Relaxed structures: amorphous Si83Y17 oxide

A learned potential made each cell by melting and quenching, and DFT then relaxed it at 0 K.

A cell of the glass, with its volume free (O67Si29Y6), relaxed in r2SCAN+rVV10:
102
Lattice="11.2173 0 0 0 11.2173 0 0 0 11.2173" pbc="T T T"
O 0.811 8.704 0.029
O 10.173 6.357 0.053
Si 7.951 2.644 0.209
O 8.912 3.989 0.204
O 5.886 9.278 0.19
Si 2.12 7.847 0.434
O 3.289 8.971 0.43
Si 10.307 4.829 0.491
O 2.249 2.558 0.635
Si 4.49 10.044 0.623
Si 10.374 1.118 0.743
O 8.787 1.362 0.685
O 10.701 10.79 0.779
Si 9.407 7.56 0.891
O 6.614 2.933 1.075
Y 6.669 5.421 1.152
O 8.006 6.989 1.356
O 1.88 6.998 1.763
O 10.883 1.911 2.036
O 10.494 4.821 2.116
O 10.337 8.064 2.144
O 4.118 2.809 2.194
O 4.625 10.201 2.224
Si 2.578 2.409 2.261
O 2.354 0.873 2.724
O 5.265 5.31 2.743
O 7.901 4.26 2.871
O 0.726 10.073 3.128
O 1.493 3.295 3.163
O 6.92 9.224 3.191
O 4.687 7.784 3.319
Si 5.286 9.264 3.332
Si 9.372 4.62 3.365
Si 10.737 9.016 3.397
Si 0.07 2.465 3.5
Y 5.989 3.191 3.482
Y 1.1 6.152 3.607
O 6.042 1.113 3.73
Si 1.473 0.084 3.842
O 9.422 9.882 3.833
Si 4.57 6.262 3.873
O 10.132 3.367 4.144
O 3.077 5.881 4.241
O 9.506 5.936 4.202
O 0.406 1.191 4.426
Si 7.945 9.518 4.396
O 0.054 7.996 4.531
O 4.993 10.017 4.738
Si 5.815 0.186 4.982
O 2.377 10.876 5.093
O 5.565 6.1 5.179
O 7.343 10.775 5.339
O 8.05 8.364 5.509
O 5.59 3.385 5.578
O 0.466 5.616 5.858
Y 9.817 7.05 5.959
O 5.055 0.896 6.233
Si 4.943 2.474 6.698
Si 6.047 6.415 6.651
Si 2.266 10.671 6.687
O 7.67 5.947 6.791
O 5.555 7.979 6.937
O 0.925 9.845 6.996
O 3.423 2.951 7.061
O 0.736 3.21 7.165
Si 0.369 4.804 7.219
O 3.553 9.829 7.168
O 9.791 8.864 7.383
Y 7.812 9.766 7.429
O 2.044 0.843 7.487
O 8.161 3.26 7.573
Si 2.057 2.43 7.735
O 9.967 5.151 7.677
Si 4.183 8.467 7.744
Si 8.362 4.833 7.844
O 3.058 7.304 7.784
O 5.398 5.617 7.944
O 7.748 0.618 7.96
O 5.725 2.461 8.143
Si 11.178 9.204 8.101
Si 7.31 2.076 8.355
O 1.354 5.361 8.387
O 0.586 7.787 8.56
Si 1.876 6.836 8.808
O 7.306 8.693 9.144
O 7.623 5.197 9.248
O 4.683 8.789 9.229
O 2.084 2.7 9.363
Si 5.995 5.457 9.445
O 10.932 10.172 9.384
O 7.401 2.326 9.959
Si 6.048 8.432 10.055
O 2.379 6.866 10.336
O 5.957 6.802 10.409
O 5.351 4.408 10.46
O 11.17 1.718 10.669
Si 1.14 2.812 10.674
Si 10.781 9.608 10.902
O 0.381 4.213 10.953
O 9.395 8.787 11.049
O 4.379 0.287 11.167
Y 4.689 2.38 11.205
